Relaxed surfaces of Bi4O21In8Ga4 (Cm)

Miller indices refer to the conventional cell with roughly a = 5.7 Å, b = 9.9 Å, c = 18.0 Å, beta = 96.1°. A slab's termination, or an adsorbate's site, needn't be the most stable one. Unless it was free, the lattice is the bulk crystal's, which may come from another functional.

A (001) slab (8 Bi, 8 Ga, 16 In and 42 O atoms), relaxed in r2SCAN with the first 44 atoms held:
74
Lattice="5.6968 0 0 0 9.8771 0 0 0 32.9647" pbc="T T F"
O 4.807 1.571 11.825
O 1.959 3.367 11.825
O 1.959 6.51 11.825
O 4.807 8.306 11.825
O 1.769 0 11.88
O 4.618 4.939 11.88
Bi 0.094 0 13.51
Bi 2.942 4.939 13.51
O 0.947 1.447 15.137
O 3.795 3.492 15.137
O 3.795 6.385 15.137
O 0.947 8.43 15.137
O 3.794 0 15.176
O 0.946 4.939 15.176
Ga 1.89 0 16.209
In 4.703 1.657 16.228
In 1.855 3.281 16.228
Ga 4.739 4.939 16.209
In 1.855 6.596 16.228
In 4.703 8.22 16.228
O 2.735 1.54 17.19
O 5.583 3.398 17.19
O 5.583 6.479 17.19
O 2.735 8.337 17.19
O 0.117 0 17.254
O 2.966 4.939 17.254
O 4.7 1.654 19.103
O 1.852 3.284 19.103
O 1.852 6.593 19.103
O 4.7 8.223 19.103
Ga 5.679 0 19.172
Ga 2.803 1.64 19.185
Ga 5.652 3.298 19.185
Ga 2.831 4.939 19.172
Ga 5.652 6.579 19.185
Ga 2.803 8.237 19.185
O 1.886 0 19.302
O 4.735 4.939 19.302
O 5.633 0 21.133
O 2.824 1.688 21.149
O 5.672 3.251 21.149
O 2.784 4.939 21.133
O 5.672 6.627 21.149
O 2.824 8.189 21.149
Bi 2.683 4.939 7.442
Bi 0.032 3.361 7.541
Bi 0.032 6.516 7.541
O 2.837 4.939 9.542
O 0.037 0 9.554
O 2.851 1.684 9.659
O 0 3.369 9.655
O 0 6.508 9.655
O 2.851 8.194 9.659
In 3.837 0 10.527
In 0.988 1.584 10.653
In 0.988 8.293 10.653
In 3.794 3.176 10.779
In 3.794 6.701 10.779
In 0.906 4.939 10.896
In 1.872 0 22.019
In 4.686 1.708 22.208
In 4.686 8.169 22.208
In 1.876 3.365 22.278
In 1.876 6.512 22.278
In 4.696 4.939 22.373
O 0.928 1.562 23.307
O 3.748 3.241 23.301
O 0.897 4.939 23.315
O 3.748 6.636 23.301
O 0.928 8.315 23.307
O 3.734 0 23.351
Bi 0.979 1.572 25.417
Bi 0.979 8.305 25.417
Bi 3.616 0 25.492

A (001) slab (4 Bi, 4 Ga, 8 In and 21 O atoms), relaxed in r2SCAN with the first 18 atoms held:
37
Lattice="5.7011 0 0 -2.8549 4.9348 0 0 0 31.2793" pbc="T T F"
O 4.737 1.64 12.823
O -0.953 4.922 12.823
Ga 0.958 1.662 12.892
Ga 3.789 3.286 12.905
Ga 0.947 4.925 12.905
O 1.91 3.311 13.023
O 3.771 0.032 14.87
O 0.935 1.621 14.853
O -1.861 3.28 14.87
In 1.9 3.294 15.882
In 1.895 0 15.963
In -0.949 1.64 15.963
O 2.837 1.661 17.045
O 0.017 3.288 17.045
O 2.837 4.919 17.017
Bi 2.844 1.653 19.4
Bi 0.007 3.29 19.4
Bi 0 0 19.455
Bi 1.424 2.47 7.166
O 2.687 1.793 8.801
O 0.206 3.224 8.801
O 2.783 4.825 9.027
In 1.872 0.006 9.883
In -0.932 1.623 9.883
Ga 1.937 3.359 10.058
O 1.042 1.807 10.942
O 3.723 3.22 10.911
O 0.923 4.835 10.911
O 2.851 1.652 21.544
O 0.002 3.295 21.544
O 0.003 0.006 21.565
In 1.909 0.006 22.915
In -0.95 1.656 22.915
In 1.899 3.292 22.917
O 3.807 0.006 23.73
O 0.95 1.647 23.731
O -1.901 3.298 23.73

A (110) slab (12 Bi, 12 Ga, 24 In and 63 O atoms), relaxed in r2SCAN with the first 45 atoms held:
111
Lattice="5.7011 0 0 -0.9672 18.5254 0 0 0 29.1044" pbc="T T F"
O 2.701 9.659 11.578
Ga 2.822 11.644 11.768
O 0.942 11.759 11.804
O 2.873 13.601 11.94
In 0.933 14.608 12.045
O 4.751 15.766 12.145
Bi 4.741 18.111 12.36
O 0.017 1.991 12.568
In 1.889 3.094 12.664
O 3.763 4.154 12.865
O 1.896 7.5 13.076
In 3.785 8.551 13.131
O 0.032 9.519 13.111
O 3.781 11.414 13.39
Ga -0.02 11.496 13.4
O -0.051 13.448 13.62
In 3.774 14.54 13.687
O 1.87 15.591 13.767
Bi 1.879 18.018 14.003
O 2.853 1.779 14.223
In 4.786 2.912 14.312
O 1.041 4.012 14.429
Bi 2.893 5.684 14.647
O 4.573 7.303 14.81
In 0.914 8.401 14.78
O 2.905 9.411 15.007
O 0.915 11.265 15.036
Ga 2.837 11.331 15.064
O 2.814 13.288 15.201
In 0.93 14.391 15.32
O 4.716 15.467 15.439
Bi 4.723 17.813 15.645
O -0.024 1.691 15.866
O 3.73 3.929 15.945
In 1.873 2.76 15.985
O 2.066 7.172 16.25
Ga 3.791 8.231 16.441
O -0.154 9.212 16.493
Ga -0.033 11.197 16.682
O 3.789 11.312 16.718
O 0.018 13.154 16.854
In 3.779 14.161 16.96
O 1.896 15.319 17.059
Bi 1.886 17.665 17.275
O 2.863 1.544 17.483
Bi 1.753 18.391 7.237
O 1.673 16.332 7.282
O 3.047 2.347 7.717
In 4.763 3.377 7.97
O 0.702 4.576 8.043
O 2.856 10.041 8.273
O 5.088 7.895 8.392
In 0.892 9.334 8.517
O 0.729 11.574 8.51
O 2.662 13.712 8.629
Ga 2.568 11.879 8.664
In 0.998 15.057 8.727
Bi 4.69 18.259 8.828
O 4.837 16.064 8.981
O 0.081 2.079 9.348
In 1.945 3.3 9.314
O 3.841 4.444 9.58
Bi 0.122 6.19 9.71
O 1.773 7.799 9.934
In 3.762 8.804 9.866
Ga -0.082 11.803 10.178
O 3.735 11.78 10.166
O -0.002 13.747 10.234
O -0.075 9.862 10.337
In 3.775 14.742 10.259
O 1.933 15.897 10.516
Bi 1.876 18.292 10.562
O 2.881 2.055 10.968
In 4.745 3.211 11.081
O 0.951 4.227 11.058
O 4.913 7.579 11.407
Ga 0.934 8.653 11.595
In 4.726 2.637 17.533
O 0.914 3.648 17.785
In 0.944 8.053 17.916
O 4.72 7.052 17.95
O 2.858 9.067 17.99
O 0.897 11.027 18.3
Ga 2.778 11.019 18.254
O 2.763 12.982 18.499
In 0.905 14.088 18.671
O 4.694 15.112 18.756
O 0.073 1.241 19.089
Bi 4.749 17.389 19.092
In 1.935 2.421 19.31
O 3.86 3.609 19.275
Bi -0.006 5.222 19.436
O 1.842 6.863 19.564
In 3.779 7.977 19.718
O 0.008 9.03 19.719
O 3.689 10.77 19.878
Ga -0.109 10.952 19.964
O -0.123 12.885 20.127
In 3.652 13.686 20.311
O 2.019 15.038 20.305
O 3.015 1.225 20.743
In 4.753 2.232 20.67
Bi 1.991 17.245 20.658
O 0.664 3.494 20.767
Ga 0.956 7.921 20.902
O 5.177 6.795 21.041
O 2.542 8.782 21.389
Ga 2.543 10.692 21.405
O 0.722 10.864 21.62
O 2.9 12.452 21.878
In 0.769 13.1 22.373

A (010) slab (12 Bi, 12 Ga, 24 In and 63 O atoms), relaxed in r2SCAN:
111
Lattice="5.6968 0 0 -1.9359 18.4493 0 0 0 27.713" pbc="T T F"
O 0.142 13.588 7.036
Bi 3.593 18.25 7.098
O 3.567 15.866 7.192
O -0.202 2.259 7.281
In 1.857 14.737 7.251
In 3.755 3.273 7.434
O 2.15 4.535 7.45
O -0.081 9.919 7.404
O 2.077 11.458 7.374
Ga 0.236 11.764 7.469
In 1.944 9.227 7.607
O 3.577 7.867 7.667
Bi 0.79 18.29 8.591
In -1 14.734 8.729
O 0.823 15.872 8.745
In 0.881 3.367 8.816
O 2.733 2.119 8.906
O 2.78 13.741 8.894
O 4.621 4.546 8.951
Bi 2.89 6.172 8.962
O 0.896 7.924 8.991
Ga -0.909 8.862 8.968
Ga 2.95 11.827 9.001
O -0.864 12.059 8.97
O 3.13 9.955 9.263
Bi 3.687 18.32 10.312
O 3.736 15.973 10.423
O -0.067 2.263 10.492
O 1.899 4.372 10.475
O 3.847 7.786 10.498
O -0.025 9.909 10.547
In 1.843 14.915 10.519
In 3.789 3.377 10.633
Ga 0.004 11.889 10.622
O 1.886 11.863 10.629
O -0.03 13.878 10.58
In 1.891 8.837 10.714
Bi 0.92 18.364 12.063
O 2.833 2.236 12.206
In 0.933 3.332 12.161
In 4.702 8.896 12.197
O -1.005 11.868 12.22
Ga 2.813 11.919 12.245
O 2.815 13.89 12.183
In -1.007 14.971 12.169
O 0.915 16.03 12.178
O 4.785 4.456 12.28
O 2.768 9.887 12.415
O 0.988 7.85 12.459
O -0.044 2.219 13.857
In 3.749 3.39 13.857
O 1.821 4.37 13.857
Bi 0.085 6.211 13.857
O 4.099 7.664 13.857
Ga 1.736 9.066 13.857
O 0.052 10.009 13.857
Ga -0.042 11.948 13.857
O 1.858 12.017 13.857
O -0.071 13.897 13.857
In 1.852 14.91 13.857
O 3.742 16.005 13.857
Bi 3.697 18.401 13.857
O 0.988 7.85 15.254
O 2.768 9.887 15.298
O 4.785 4.456 15.433
O 2.833 2.236 15.507
In 4.702 8.896 15.516
O -1.005 11.868 15.493
Ga 2.813 11.919 15.468
O 2.815 13.89 15.53
In -1.007 14.971 15.544
O 0.915 16.03 15.535
In 0.933 3.332 15.552
Bi 0.92 18.364 15.651
In 1.891 8.837 16.999
In 3.789 3.377 17.08
Ga 0.004 11.889 17.091
O 1.886 11.863 17.084
O -0.03 13.878 17.133
O -0.067 2.263 17.221
O 1.899 4.372 17.238
O 3.847 7.786 17.215
O -0.025 9.909 17.166
In 1.843 14.915 17.194
O 3.736 15.973 17.29
Bi 3.687 18.32 17.401
O 3.13 9.955 18.45
O 0.896 7.924 18.722
Ga -0.909 8.862 18.745
Ga 2.95 11.827 18.712
O -0.864 12.059 18.743
O 2.733 2.119 18.807
O 4.621 4.546 18.762
Bi 2.89 6.172 18.751
O 2.78 13.741 18.819
In 0.881 3.367 18.897
In -1 14.734 18.984
O 0.823 15.872 18.968
Bi 0.79 18.29 19.122
O 3.577 7.867 20.046
In 1.944 9.227 20.106
Ga 0.236 11.764 20.244
In 3.755 3.273 20.279
O 2.15 4.535 20.263
O -0.081 9.919 20.309
O 2.077 11.458 20.339
O -0.202 2.259 20.432
In 1.857 14.737 20.462
O 3.567 15.866 20.521
Bi 3.593 18.25 20.615
O 0.142 13.588 20.677

A (001) slab (12 Bi, 12 Ga, 24 In and 63 O atoms), relaxed in r2SCAN with the first 54 atoms held:
111
Lattice="5.7011 0 0 2.8635 14.8044 0 0 0 32.9093" pbc="T T F"
O 1.902 0.013 12.823
O 1.891 3.295 12.823
O 4.757 4.948 12.823
O 4.746 8.23 12.823
O 7.612 9.883 12.823
O 7.601 13.164 12.823
Ga 3.802 0.01 12.905
Ga 0.943 1.649 12.905
Ga 3.813 3.273 12.892
Ga 6.657 4.945 12.905
Ga 3.798 6.584 12.905
Ga 6.668 8.208 12.892
Ga 3.81 9.879 12.905
Ga 6.652 11.519 12.905
Ga 3.822 13.143 12.892
O 4.764 1.624 13.023
O 1.918 6.559 13.023
O 4.773 11.493 13.023
O 0.994 1.655 14.87
O 3.79 3.313 14.853
O 6.626 4.903 14.87
O 3.849 6.59 14.87
O 6.645 8.248 14.853
O 3.779 9.838 14.87
O 6.704 11.525 14.87
O 3.799 13.183 14.853
O 6.634 14.773 14.87
In 4.755 1.641 15.882
In 1.908 6.576 15.882
In 4.763 11.511 15.882
In 1.895 0 15.963
In 1.906 3.295 15.963
In 4.749 4.935 15.963
In 4.761 8.23 15.963
In 7.604 9.87 15.963
In 7.616 13.164 15.963
O 5.692 0.015 17.017
O 2.872 1.647 17.045
O 5.692 3.274 17.045
O 2.846 4.95 17.017
O 5.726 6.582 17.045
O 2.846 8.209 17.045
O 5.701 9.885 17.017
O 2.88 11.517 17.045
O 5.701 13.144 17.045
Bi 2.862 1.645 19.4
Bi 5.699 3.281 19.4
Bi 5.716 6.58 19.4
Bi 2.853 8.216 19.4
Bi 2.87 11.514 19.4
Bi 5.708 13.151 19.4
Bi 0 0 19.455
Bi 2.855 4.935 19.455
Bi 5.71 9.87 19.455
Bi 3.964 3.084 7.343
Bi 4.08 12.8 7.413
O 3.166 14.345 8.495
O 3.111 4.527 8.568
O 3.146 1.691 8.824
O 5.554 3.063 8.839
O 3.103 11.57 8.784
O 5.663 13.058 8.756
O 2.741 8.131 8.913
O 5.633 10.042 8.939
O 5.849 6.582 8.956
In 4.703 8.238 9.711
In 7.567 9.828 9.818
In 1.894 3.306 9.926
In 7.681 13.122 9.95
In 4.83 14.78 9.914
In 4.79 5.045 9.954
Ga 1.796 6.796 9.953
Ga 4.717 1.767 10.109
Ga 4.824 11.361 10.083
O 3.957 0.114 10.824
O 0.823 1.586 10.825
O 1.077 5.005 10.869
O 3.565 6.522 10.867
O 3.789 9.998 10.923
O 6.592 11.569 10.908
O 3.952 13.018 10.928
O 3.86 3.218 10.97
O 6.636 8.178 10.967
O 2.849 1.602 21.64
O 5.699 3.316 21.641
O 2.884 4.968 21.657
O 5.801 6.661 21.699
O 5.639 9.862 21.729
O 5.805 13.06 21.701
O 2.893 14.754 21.656
O 2.759 8.265 21.769
O 2.764 11.459 21.771
In 4.702 8.136 22.737
In 4.706 11.586 22.745
In 7.578 9.862 22.803
In 4.714 1.657 22.937
In 1.865 3.262 22.934
In 1.922 6.488 22.929
In 7.631 13.236 22.924
In 1.887 0.024 22.984
In 4.741 4.894 22.983
O 0.899 1.636 23.825
O 3.75 3.283 23.827
O 3.798 6.632 23.835
O 3.803 13.093 23.838
O 6.636 4.948 23.852
O 6.645 14.774 23.853
O 3.959 9.858 24.024
O 6.503 8.455 24.094
O 6.502 11.254 24.102
Bi 5.581 9.85 25.361
